Relaxed structures from a DFT study of Y in place of Hf at the head-to-tail 90° domain wall on (011) in polar orthorhombic (Pca21) HfO2

They can include metastable forms and reference structures, such as a clean host or a free molecule. Learned potentials proposed many of the starting structures, and made any amorphous part.

The defect with the wall at one place (Hf87O176Y, charge -1), relaxed in r2SCAN+rVV10:
264
Lattice="7.1141 5.2312 0 0 10.4624 0 3.5564 -0.0795 39.3342" pbc="T T T"
O 1.437 3.365 0.29
O 1.437 8.596 0.29
O 4.856 3.725 0.759
O 1.602 6.05 0.81
O 4.856 8.956 0.759
O 1.602 11.281 0.81
Hf 6.674 7.955 0.855
Hf 6.675 13.186 0.855
Hf 3.158 2.463 0.956
O 5.029 6.363 0.998
Hf 3.158 7.694 0.956
O 5.029 11.594 0.998
O 6.776 9.691 2.112
O 6.776 14.922 2.112
O 2.943 4.056 2.489
O 2.943 9.287 2.489
Hf 4.827 5.036 2.616
O 7.157 7.101 2.605
Hf 4.827 10.267 2.616
O 7.157 12.332 2.606
Hf 1.322 5.396 2.77
O 3.184 6.652 2.766
Hf 1.322 10.627 2.769
O 3.184 11.883 2.766
O 4.95 8.531 3.845
O 4.95 13.763 3.845
O 1.138 3.805 4.324
O 5.431 5.915 4.337
O 1.137 9.036 4.324
O 5.431 11.146 4.337
Hf 2.992 2.774 4.405
Hf 2.992 8.005 4.405
O 1.411 1.208 4.612
O 1.411 6.439 4.612
Hf 6.645 7.67 4.554
Hf 6.645 12.901 4.555
O 3.171 4.525 5.598
O 3.171 9.756 5.597
O 3.67 7.144 6.101
O 6.445 9.235 6.102
O 3.67 12.376 6.102
O 6.444 14.467 6.102
Hf 1.192 5.045 6.192
Hf 1.192 10.277 6.192
Hf 4.859 5.387 6.318
Hf 4.859 10.618 6.318
O 6.724 6.609 6.392
O 6.723 11.841 6.393
O 1.383 3.289 7.371
O 1.383 8.521 7.37
O 4.651 3.825 7.876
O 1.895 5.907 7.878
O 4.651 9.055 7.875
O 1.895 11.138 7.879
Hf 6.51 8.005 7.972
Hf 6.51 13.237 7.973
Hf 3.074 2.436 8.098
Hf 3.073 7.667 8.097
O 4.931 6.447 8.167
O 4.93 11.677 8.168
O 6.71 4.535 9.137
O 6.71 9.765 9.136
O 2.864 4 9.655
Hf 4.723 5.053 9.748
O 7.217 7.144 9.655
O 2.865 9.228 9.653
Hf 4.722 10.281 9.747
O 7.219 12.376 9.653
Hf 1.284 5.388 9.876
O 3.142 6.608 9.946
Hf 1.287 10.617 9.875
O 3.141 11.841 9.948
O 4.918 3.295 10.915
O 4.922 8.52 10.916
O 1.08 3.827 11.421
O 5.425 5.91 11.433
O 1.08 9.053 11.418
O 5.432 11.139 11.423
Hf 2.933 2.773 11.525
Hf 2.935 7.996 11.528
O 1.353 1.217 11.725
O 1.354 6.447 11.724
Hf 6.611 7.671 11.655
Hf 6.606 12.904 11.657
O 3.132 9.739 12.72
O 3.129 4.508 12.752
O 3.657 1.906 13.191
O 6.415 4 13.195
O 3.627 7.124 13.211
O 6.415 9.239 13.194
Hf 8.256 10.298 13.312
Hf 8.26 15.514 13.299
Hf 4.835 5.367 13.447
Hf 4.828 10.604 13.437
O 6.657 6.611 13.501
O 6.657 11.848 13.49
O 1.315 3.322 14.501
O 8.424 13.778 14.51
O 1.823 0.723 14.939
O 4.735 3.775 14.992
O 1.713 5.976 15.001
O 4.705 9.02 14.985
Hf 6.497 7.968 15.095
Hf 6.507 13.167 15.129
Hf 3.051 2.478 15.18
Hf 3.035 7.699 15.205
O 4.861 6.391 15.299
O 4.9 11.624 15.28
O 2.896 4.109 16.559
O 6.685 4.357 16.571
O 2.866 9.329 16.559
O 6.674 9.589 16.592
O 7.134 6.962 16.684
Hf 4.669 5.039 16.911
Hf 4.648 10.285 16.912
O 7.051 12.239 16.85
O 3.042 1.474 16.988
Hf 8.424 5.354 16.981
O 2.984 6.694 17.02
Hf 8.411 10.576 17.05
O 4.876 3.344 18.166
O 4.737 8.633 18.158
O 8.699 9.001 18.648
O 8.584 14.137 18.638
O 4.761 6.029 18.692
Y 6.731 7.886 18.682
O 4.781 11.267 18.7
Hf 6.751 13.135 18.75
Hf 3.168 2.412 18.86
O 8.508 6.282 18.85
Hf 3.136 7.65 18.86
O 8.371 11.568 18.915
O 6.671 4.409 20.002
O 6.693 9.673 20.129
O 3.413 3.988 20.44
O 3.375 9.247 20.425
Hf 8.612 5.006 20.505
Hf 8.632 10.208 20.514
O 6.264 12.322 20.527
O 6.301 6.991 20.606
O 3.142 1.382 20.676
Hf 5.021 5.367 20.676
O 3.154 6.6 20.664
Hf 5.018 10.581 20.661
O 8.514 8.499 21.806
O 8.492 13.73 21.763
Hf 3.358 2.729 22.307
O 5.21 3.772 22.266
O 8.053 5.864 22.27
Hf 3.335 7.955 22.309
O 5.178 8.981 22.27
O 8.048 11.121 22.262
Hf 6.805 7.619 22.447
O 4.92 11.614 22.522
Hf 6.81 12.855 22.455
O 4.873 6.384 22.561
O 3.17 4.458 23.564
O 3.163 9.688 23.558
O 2.687 1.859 24.035
O 7.008 3.958 24.044
O 2.655 7.107 24.038
O 6.994 9.204 24.048
Hf 5.148 5.001 24.102
Hf 5.14 10.23 24.095
Hf 8.594 5.344 24.221
Hf 8.59 10.573 24.213
O 6.72 6.571 24.308
O 6.712 11.804 24.311
O 4.958 3.255 25.332
O 4.954 8.487 25.331
O 4.447 5.865 25.814
O 8.789 9.002 25.821
O 4.449 11.092 25.814
O 8.79 14.236 25.828
Hf 6.937 7.959 25.876
Hf 6.94 13.186 25.878
Hf 3.26 2.389 25.995
Hf 3.257 7.621 25.997
O 8.507 6.392 26.09
O 8.506 11.617 26.089
O 6.739 4.477 27.098
O 6.74 9.706 27.102
O 3.464 3.957 27.597
O 6.237 7.097 27.589
O 3.464 9.187 27.599
O 6.237 12.328 27.59
Hf 8.726 5.007 27.656
Hf 8.726 10.236 27.654
Hf 5.045 5.343 27.775
Hf 5.046 10.573 27.775
O 3.179 1.342 27.868
O 3.178 6.573 27.869
O 8.526 8.486 28.874
O 8.525 13.718 28.874
Hf 3.399 2.725 29.433
O 5.251 3.776 29.372
O 8.021 5.865 29.367
Hf 3.398 7.957 29.434
O 5.251 9.006 29.373
O 8.022 11.096 29.366
O 4.967 6.391 29.644
Hf 6.832 7.621 29.554
O 4.967 11.623 29.645
Hf 6.832 12.851 29.555
O 3.199 4.476 30.648
O 3.198 9.708 30.648
O 9.811 7.097 31.142
O 9.811 12.328 31.142
O 7.034 3.958 31.15
Hf 5.184 5.008 31.211
O 7.034 9.19 31.15
Hf 5.184 10.24 31.211
Hf 8.62 5.342 31.334
Hf 8.62 10.573 31.333
O 6.755 6.573 31.423
O 6.755 11.803 31.423
O 4.989 3.261 32.434
O 4.989 8.492 32.434
O 4.486 5.867 32.916
O 8.815 9.004 32.918
O 4.485 11.098 32.916
O 8.815 14.236 32.918
Hf 6.971 7.952 32.992
Hf 6.971 13.183 32.992
Hf 3.293 2.397 33.114
Hf 3.293 7.629 33.114
O 8.543 6.391 33.2
O 8.543 11.622 33.2
O 6.778 4.445 34.261
O 6.778 9.676 34.261
O 3.474 3.964 34.694
O 6.278 7.074 34.689
O 3.474 9.195 34.694
O 6.277 12.305 34.689
Hf 8.761 5.018 34.774
Hf 8.761 10.249 34.774
Hf 5.067 5.324 34.896
Hf 5.068 10.555 34.896
O 3.237 1.353 34.968
O 3.237 6.584 34.968
O 8.587 8.525 36.034
O 8.587 13.756 36.034
O 5.173 3.728 36.475
O 8.164 5.934 36.465
O 5.174 8.959 36.475
O 8.164 11.165 36.465
Hf 3.398 2.671 36.583
Hf 3.398 7.902 36.583
Hf 6.854 7.67 36.651
Hf 6.854 12.902 36.651
O 5.007 6.338 36.758
O 5.007 11.569 36.758
O 10.316 9.562 38.044
O 10.316 14.793 38.044
O 6.983 4.058 38.099
O 6.983 9.289 38.099
O 9.962 6.97 38.307
O 9.962 12.201 38.307
Hf 5.208 5.007 38.365
Hf 5.208 10.238 38.365
Hf 8.588 5.317 38.467
O 6.885 6.672 38.456
Hf 8.588 10.548 38.467
O 6.885 11.903 38.456

The defect with the wall at one place (Hf87O176Y, charge -1), relaxed in r2SCAN+rVV10:
264
Lattice="7.1141 5.2312 0 0 10.4624 0 3.5564 -0.0795 39.3342" pbc="T T T"
O 1.442 3.361 0.302
O 1.442 8.592 0.302
O 4.859 3.722 0.77
O 1.617 6.041 0.823
O 4.859 8.953 0.77
O 1.617 11.273 0.823
Hf 6.678 7.954 0.865
Hf 6.678 13.185 0.865
Hf 3.162 2.457 0.968
O 5.034 6.359 1.009
Hf 3.162 7.688 0.968
O 5.034 11.591 1.009
O 6.783 9.687 2.124
O 6.783 14.918 2.124
O 2.951 4.048 2.506
O 2.951 9.279 2.506
Hf 4.833 5.03 2.627
O 7.167 7.097 2.616
Hf 4.833 10.262 2.627
O 7.167 12.328 2.616
Hf 1.33 5.389 2.781
O 3.194 6.644 2.78
Hf 1.33 10.621 2.781
O 3.194 11.876 2.78
O 4.96 8.525 3.859
O 4.96 13.756 3.859
O 1.148 3.797 4.339
O 1.148 9.028 4.339
Hf 3.003 2.766 4.419
O 5.442 5.906 4.351
Hf 3.003 7.997 4.419
O 5.442 11.137 4.351
O 1.421 1.198 4.625
O 1.421 6.429 4.625
Hf 6.655 7.661 4.566
Hf 6.655 12.892 4.566
O 3.183 4.515 5.614
O 3.183 9.747 5.614
O 3.683 7.135 6.117
O 6.457 9.225 6.119
O 3.683 12.366 6.117
O 6.457 14.456 6.119
Hf 1.204 5.035 6.206
Hf 1.204 10.266 6.206
Hf 4.872 5.377 6.332
Hf 4.872 10.609 6.332
O 6.737 6.6 6.407
O 6.737 11.831 6.407
O 1.397 3.278 7.386
O 1.397 8.509 7.386
O 4.665 3.813 7.894
O 1.91 5.894 7.895
O 4.665 9.044 7.894
O 1.91 11.125 7.896
Hf 6.525 7.994 7.988
Hf 6.525 13.225 7.988
Hf 3.088 2.422 8.112
Hf 3.088 7.653 8.112
O 4.947 6.433 8.184
O 4.946 11.664 8.185
O 6.727 4.524 9.154
O 6.726 9.754 9.153
O 2.877 3.981 9.67
O 7.239 7.133 9.672
O 2.878 9.211 9.671
O 7.239 12.365 9.671
Hf 4.737 5.035 9.764
Hf 4.737 10.266 9.764
Hf 1.302 5.375 9.89
Hf 1.304 10.605 9.89
O 3.162 6.593 9.963
O 3.161 11.825 9.964
O 4.943 3.271 10.922
O 4.945 8.5 10.924
O 1.087 3.815 11.444
O 5.454 5.89 11.45
O 1.089 9.043 11.444
O 5.457 11.12 11.447
Hf 2.95 2.761 11.541
Hf 2.953 7.987 11.544
O 1.375 1.201 11.741
O 1.375 6.434 11.74
Hf 6.631 7.648 11.669
Hf 6.629 12.881 11.672
O 3.158 4.526 12.696
O 3.16 9.749 12.691
O 3.678 1.905 13.217
O 6.415 3.975 13.225
O 3.67 7.132 13.229
O 6.416 9.211 13.226
Hf 8.282 10.269 13.318
Hf 8.283 15.489 13.316
Hf 4.844 5.37 13.455
O 6.702 6.582 13.521
Hf 4.84 10.606 13.45
O 6.7 11.817 13.518
O 1.371 3.272 14.463
O 1.358 8.491 14.469
O 1.929 0.634 14.976
O 4.633 3.806 14.993
O 1.867 5.883 15.008
O 4.632 9.048 15.01
Hf 6.496 7.986 15.086
Hf 6.489 13.211 15.104
Hf 3.053 2.415 15.226
Hf 3.045 7.65 15.236
O 4.909 6.433 15.311
O 4.923 11.664 15.295
O 6.682 4.48 16.32
O 6.682 9.685 16.368
O 7.282 7.075 16.675
O 2.81 9.199 16.744
O 2.853 3.968 16.769
O 7.197 12.341 16.787
Hf 4.69 5.031 16.887
Hf 4.677 10.262 16.884
Hf 8.394 5.358 17.006
Hf 8.39 10.593 17.037
O 3.132 1.355 17.075
O 3.091 6.596 17.083
O 4.875 3.274 18.086
O 4.749 8.61 18.134
O 5.237 5.867 18.603
O 8.338 9.107 18.623
O 5.378 11.139 18.578
O 8.232 14.263 18.591
Hf 2.939 2.715 18.69
Hf 2.91 7.962 18.703
Y 6.599 7.711 18.751
Hf 6.593 12.911 18.784
O 8.527 6.372 18.877
O 8.436 11.65 18.884
O 3.11 9.613 20.144
O 3.135 4.341 20.206
O 6.437 4 20.285
O 3.604 1.817 20.381
O 3.502 7.021 20.409
O 6.498 9.29 20.443
Hf 8.224 5.057 20.483
Hf 8.267 10.303 20.5
Hf 4.851 5.325 20.602
Hf 4.853 10.555 20.575
O 6.606 11.889 20.602
O 6.627 6.556 20.696
O 8.455 8.618 21.83
O 8.427 13.855 21.801
O 8.655 6.082 22.203
Hf 3.156 2.599 22.304
O 4.984 3.658 22.269
Hf 3.135 7.834 22.332
Hf 6.655 7.784 22.317
O 4.926 8.89 22.252
O 8.484 11.331 22.251
O 4.855 11.509 22.433
Hf 6.683 12.945 22.362
O 4.782 6.303 22.462
O 3.093 4.349 23.656
O 3.09 9.561 23.684
O 6.918 4.094 23.954
O 6.888 9.335 23.952
O 2.859 1.768 24.122
Hf 5.014 5.005 24.065
O 6.767 6.704 24.107
O 2.784 7.008 24.129
Hf 4.995 10.25 24.081
Hf 8.569 5.386 24.166
Hf 8.556 10.593 24.205
O 6.732 11.923 24.17
O 4.95 3.295 25.375
O 4.945 8.515 25.361
O 4.537 5.913 25.822
Hf 6.885 7.955 25.834
O 8.727 8.974 25.801
O 4.529 11.136 25.844
O 8.73 14.211 25.819
Hf 6.893 13.198 25.854
Hf 3.252 2.413 26.02
O 8.464 6.378 26.047
Hf 3.243 7.647 26.019
O 8.46 11.605 26.071
O 6.728 4.466 27.125
O 6.726 9.688 27.117
O 3.436 3.99 27.59
Hf 8.694 5.015 27.639
O 6.264 7.1 27.583
O 3.442 9.219 27.594
Hf 8.688 10.241 27.647
O 6.261 12.331 27.592
Hf 5.043 5.354 27.772
Hf 5.048 10.582 27.782
O 3.159 1.359 27.859
O 3.163 6.591 27.855
O 8.522 8.502 28.892
O 8.523 13.736 28.89
Hf 3.384 2.736 29.436
O 5.235 3.777 29.372
O 8.023 5.875 29.367
Hf 3.383 7.968 29.434
O 5.237 9.007 29.375
O 8.022 11.107 29.367
Hf 6.827 7.629 29.549
O 4.961 6.397 29.636
O 4.96 11.63 29.642
Hf 6.827 12.866 29.552
O 3.194 4.481 30.66
O 3.196 9.712 30.661
O 9.814 7.101 31.146
O 9.814 12.332 31.145
O 7.024 3.971 31.153
Hf 5.175 5.018 31.21
O 7.026 9.201 31.154
Hf 5.177 10.248 31.213
Hf 8.614 5.349 31.332
Hf 8.613 10.58 31.335
O 6.75 6.584 31.42
O 6.752 11.816 31.421
O 4.986 3.272 32.443
O 4.986 8.502 32.445
O 4.489 5.876 32.921
O 8.809 9.007 32.922
O 4.49 11.108 32.922
O 8.809 14.238 32.922
Hf 6.966 7.956 32.995
Hf 6.965 13.188 32.995
Hf 3.291 2.403 33.117
Hf 3.291 7.635 33.117
O 8.54 6.393 33.201
O 8.541 11.624 33.202
O 6.778 4.446 34.273
O 6.778 9.677 34.273
O 3.471 3.97 34.7
O 6.282 7.075 34.696
O 3.471 9.201 34.699
O 6.282 12.306 34.696
Hf 8.76 5.022 34.777
Hf 8.76 10.253 34.778
Hf 5.067 5.327 34.9
Hf 5.067 10.558 34.9
O 3.237 1.358 34.972
O 3.238 6.59 34.972
O 8.589 8.53 36.045
O 8.588 13.762 36.045
O 5.171 3.726 36.484
O 8.173 5.94 36.474
O 5.171 8.957 36.484
O 8.173 11.171 36.474
Hf 3.396 2.67 36.591
Hf 3.396 7.902 36.591
Hf 6.855 7.673 36.656
Hf 6.855 12.904 36.657
O 5.009 6.335 36.764
O 5.009 11.566 36.764
O 6.985 4.062 38.104
O 6.985 9.294 38.104
O 10.319 9.558 38.061
O 10.319 14.789 38.06
O 9.971 6.967 38.319
O 9.971 12.198 38.319
Hf 5.209 5.006 38.373
Hf 5.209 10.237 38.373
Hf 8.59 5.318 38.474
O 6.89 6.677 38.463
Hf 8.59 10.549 38.474
O 6.89 11.908 38.463

The defect with the wall at one place (Hf87O176Y, charge -1), relaxed in r2SCAN+rVV10:
264
Lattice="7.1141 5.2312 0 0 10.4624 0 3.5564 -0.0795 39.3342" pbc="T T T"
O 1.426 3.362 0.298
O 1.426 8.593 0.298
O 4.843 3.725 0.765
O 1.602 6.043 0.82
O 4.843 8.956 0.765
O 1.602 11.274 0.82
Hf 6.662 7.955 0.864
Hf 6.662 13.187 0.864
Hf 3.146 2.459 0.967
O 5.018 6.362 1.007
Hf 3.146 7.69 0.967
O 5.018 11.593 1.007
O 6.767 9.689 2.121
O 6.767 14.92 2.121
O 2.935 4.05 2.502
O 2.935 9.281 2.502
Hf 4.818 5.032 2.626
O 7.152 7.099 2.613
Hf 4.818 10.264 2.626
O 7.152 12.33 2.613
Hf 1.315 5.391 2.78
O 3.178 6.646 2.778
Hf 1.315 10.622 2.78
O 3.178 11.877 2.778
O 4.946 8.526 3.855
O 4.946 13.757 3.855
O 1.134 3.799 4.336
O 5.428 5.908 4.348
O 1.134 9.031 4.336
O 5.428 11.14 4.348
Hf 2.989 2.768 4.418
Hf 2.989 7.999 4.418
O 1.407 1.201 4.622
O 1.407 6.432 4.623
Hf 6.641 7.663 4.565
Hf 6.641 12.895 4.565
O 3.17 4.518 5.61
O 3.17 9.75 5.61
O 3.67 7.138 6.114
O 6.443 9.227 6.115
O 3.67 12.369 6.115
O 6.443 14.459 6.115
Hf 1.191 5.037 6.204
Hf 1.191 10.269 6.204
Hf 4.859 5.38 6.331
Hf 4.859 10.611 6.331
O 6.723 6.602 6.404
O 6.723 11.833 6.405
O 1.385 3.28 7.381
O 1.385 8.511 7.381
O 4.652 3.817 7.891
O 1.899 5.897 7.892
O 4.652 9.047 7.89
O 1.899 11.128 7.893
Hf 6.512 7.997 7.986
Hf 6.512 13.229 7.986
Hf 3.076 2.425 8.111
Hf 3.076 7.656 8.111
O 4.935 6.437 8.182
O 4.934 11.667 8.183
O 6.716 4.528 9.149
O 6.715 9.758 9.148
O 2.865 3.984 9.666
O 7.229 7.137 9.669
O 2.865 9.214 9.667
O 7.229 12.369 9.667
Hf 4.726 5.038 9.763
Hf 4.725 10.268 9.762
Hf 1.291 5.379 9.888
Hf 1.293 10.609 9.889
O 3.15 6.596 9.961
O 3.149 11.828 9.962
O 4.932 3.273 10.917
O 4.934 8.502 10.918
O 1.076 3.82 11.441
O 5.446 5.893 11.446
O 1.077 9.048 11.44
O 5.448 11.124 11.442
Hf 2.939 2.766 11.539
Hf 2.942 7.992 11.542
O 1.364 1.206 11.739
O 1.365 6.439 11.737
Hf 6.621 7.651 11.668
Hf 6.618 12.884 11.669
O 3.149 4.533 12.689
O 3.15 9.757 12.681
O 3.67 1.912 13.213
O 6.403 3.976 13.22
O 3.664 7.138 13.225
O 6.403 9.213 13.221
Hf 8.271 10.271 13.315
Hf 8.272 15.492 13.314
Hf 4.83 10.611 13.447
Hf 4.835 5.376 13.452
O 6.694 6.586 13.518
O 6.692 11.819 13.514
O 1.366 3.273 14.453
O 1.354 8.489 14.456
O 1.925 0.637 14.972
O 4.62 3.814 14.991
O 1.867 5.886 15.003
O 4.612 9.06 15.004
Hf 6.484 7.997 15.084
Hf 6.481 13.218 15.099
Hf 3.045 2.417 15.221
Hf 3.04 7.651 15.233
O 4.903 6.44 15.307
O 4.916 11.673 15.29
O 6.681 4.502 16.276
O 6.679 9.721 16.315
O 7.283 7.1 16.67
O 2.781 9.201 16.746
O 2.842 3.968 16.774
O 7.198 12.357 16.789
Hf 4.691 5.031 16.881
Hf 4.671 10.265 16.876
Hf 8.378 5.378 16.999
Hf 8.38 10.605 17.025
O 3.132 1.354 17.071
O 3.098 6.586 17.081
O 4.889 3.253 18.049
O 4.761 8.565 18.037
O 5.318 5.826 18.596
O 8.273 9.123 18.597
O 5.414 11.11 18.581
O 8.167 14.287 18.585
Hf 2.92 2.75 18.666
Hf 2.897 7.999 18.668
Y 6.582 7.699 18.764
Hf 6.585 12.891 18.788
O 8.52 6.406 18.869
O 8.444 11.679 18.878
O 3.127 4.44 20.006
O 3.106 9.7 19.953
O 3.642 1.886 20.365
O 6.4 3.969 20.359
Hf 8.228 5.06 20.447
O 3.596 7.106 20.372
O 6.438 9.284 20.466
Hf 8.258 10.293 20.456
Hf 4.829 5.358 20.584
Hf 4.818 10.589 20.577
O 6.652 11.865 20.641
O 6.675 6.544 20.741
O 8.424 8.558 21.745
O 8.411 13.812 21.743
O 8.904 5.952 22.147
O 4.739 3.765 22.196
O 4.698 8.998 22.18
O 8.824 11.211 22.168
Hf 3.048 2.48 22.319
Hf 3.032 7.705 22.338
Hf 6.487 7.942 22.252
Hf 6.499 13.158 22.259
O 4.897 11.597 22.443
O 4.85 6.384 22.459
O 2.913 4.087 23.813
O 6.694 4.36 23.769
O 2.912 9.302 23.844
O 6.683 9.584 23.777
Hf 4.688 5.047 24.049
O 7.052 7.006 23.983
Hf 4.684 10.278 24.05
O 7.036 12.235 24.001
O 3.026 1.479 24.141
Hf 8.425 5.356 24.125
Hf 8.414 10.579 24.149
O 3.001 6.703 24.155
O 4.899 8.57 25.35
O 4.897 3.341 25.35
O 4.762 6.026 25.831
O 8.59 8.908 25.805
O 4.751 11.25 25.835
O 8.585 14.137 25.819
Hf 6.774 7.907 25.859
Hf 6.773 13.142 25.869
Hf 3.177 2.43 25.959
O 8.424 6.31 26.005
Hf 3.172 7.671 25.957
O 8.41 11.542 26.02
O 6.674 4.409 27.17
O 6.676 9.638 27.165
O 3.387 4.029 27.534
O 3.386 9.263 27.536
Hf 8.619 5.005 27.629
O 6.321 7.055 27.634
Hf 8.621 10.233 27.632
O 6.309 12.287 27.638
O 3.149 1.398 27.783
Hf 5.015 5.362 27.774
O 3.151 6.631 27.779
Hf 5.016 10.589 27.778
O 8.505 8.508 28.906
O 8.504 13.74 28.905
Hf 3.346 2.733 29.419
O 5.194 3.76 29.367
O 8.039 5.884 29.374
Hf 3.345 7.964 29.418
O 5.195 8.99 29.366
O 8.039 11.116 29.373
O 4.925 6.392 29.63
Hf 6.809 7.635 29.566
O 4.923 11.622 29.633
Hf 6.808 12.868 29.568
O 3.174 4.472 30.661
O 3.174 9.702 30.662
O 6.999 3.977 31.149
O 9.805 7.099 31.14
O 7 9.207 31.149
O 9.805 12.33 31.139
Hf 5.146 5.013 31.208
Hf 5.146 10.244 31.209
Hf 8.598 5.347 31.332
Hf 8.598 10.579 31.333
O 6.727 6.583 31.418
O 6.728 11.814 31.418
O 4.968 3.272 32.446
O 4.969 8.503 32.447
O 4.469 5.875 32.918
O 8.788 9.005 32.918
O 4.47 11.106 32.918
O 8.788 14.236 32.918
Hf 6.945 7.957 32.995
Hf 6.944 13.189 32.996
Hf 3.272 2.404 33.115
Hf 3.272 7.635 33.114
O 8.523 6.394 33.197
O 8.523 11.625 33.197
O 6.76 4.446 34.272
O 6.76 9.677 34.271
O 3.451 3.971 34.696
O 6.265 7.074 34.693
O 3.451 9.202 34.696
O 6.265 12.305 34.693
Hf 8.741 5.022 34.776
Hf 8.74 10.254 34.776
Hf 5.047 5.327 34.899
Hf 5.048 10.558 34.899
O 3.22 1.359 34.969
O 3.22 6.591 34.969
O 8.57 8.531 36.041
O 8.57 13.762 36.041
O 5.153 3.726 36.48
O 8.156 5.941 36.471
O 5.153 8.957 36.48
O 8.156 11.172 36.471
Hf 3.378 2.671 36.589
Hf 3.378 7.903 36.589
Hf 6.837 7.674 36.655
Hf 6.837 12.905 36.655
O 4.992 6.336 36.761
O 4.992 11.568 36.762
O 6.968 4.065 38.1
O 6.967 9.296 38.1
O 10.302 9.56 38.055
O 10.302 14.792 38.055
O 9.953 6.969 38.317
O 9.954 12.2 38.317
Hf 5.192 5.007 38.371
Hf 5.192 10.238 38.371
Hf 8.573 5.319 38.473
O 6.874 6.678 38.461
Hf 8.573 10.55 38.473
O 6.874 11.91 38.461
